Crystal record: OsTlI6 (R-3m)

OsTlI6 was built from OsTlCl6 (R-3m; itself a constructed crystal) by replacing Cl by I.

How was it computed?
VASP relaxed the cell in PBEsol, with PBE PAW potentials (I, Os, Tl_d), a 450 eV cutoff, Gaussian smearing of 0.1 eV. That geometry also served for r2SCAN (GPAW).

Computing times, on virtual CPUs of a shared Intel Xeon server
Method | k-points | One run
PBEsol (VASP) | 5×5×5 | not given
r2SCAN (GPAW) | 5×5×5 | 22 min on 8 CPUs
HLE17 (VASP) | 5×5×5 | not given
HSE06 (VASP) | 3×3×3 | not given
One run is the wall time to compute the 16-atom cell from scratch, at fixed geometry with those k-points, plus any analysis of its bands, orbitals and charges, which differs between methods.

The cell's proportions changed by 42% as it relaxed. PBEsol often misses the gap of magnetic compounds like this one. The formation energy's elemental references include the I2 molecule. The density of states is a broadened average over interpolated bands, and can be 20% or more from the value at the Fermi level itself. Bulk OsTlI6 was computed with one antiparallel order, which can lower its symmetry. At its relaxed geometry under PBEsol, the parallel order ends within 15 meV per magnetic atom, so the true order is left open.

What does the calculation predict?
Property | PBEsol | r2SCAN
Formation energy (eV/atom) | −0.232 | n/a
Volume per atom (Å³) | 44.66 | n/a
Density of states within 0.4 eV of E_F (states/eV per atom) | 0.67 | 0.56

It has no band gap in PBEsol, and the states at the Fermi level are mainly Os d and I p. The machine-learned potential MACE-MPA-0 has no result, as it relaxes the parent to another structure.

Where are the atoms?
The crystal is trigonal (R-3m). Its 16-atom cell in POSCAR format:
OsTlI6
1.0
0 7.3325 5.1159
6.3501 -3.6662 5.1159
6.3501 3.6662 -5.1159
I Os Tl
12 2 2
Direct
0.2564 0.5476 0.7436
0.2436 0.9524 0.7564
0.5476 0.2564 0.7436
0.9524 0.2436 0.7564
0.2564 0.2564 0.4524
0.2436 0.2436 0.0476
0.7564 0.0476 0.2436
0.7436 0.4524 0.2564
0.0476 0.7564 0.2436
0.4524 0.7436 0.2564
0.7564 0.7564 0.9524
0.7436 0.7436 0.5476
0.25 0.25 0.75
0.75 0.75 0.25
0 0 0
0.5 0.5 0.5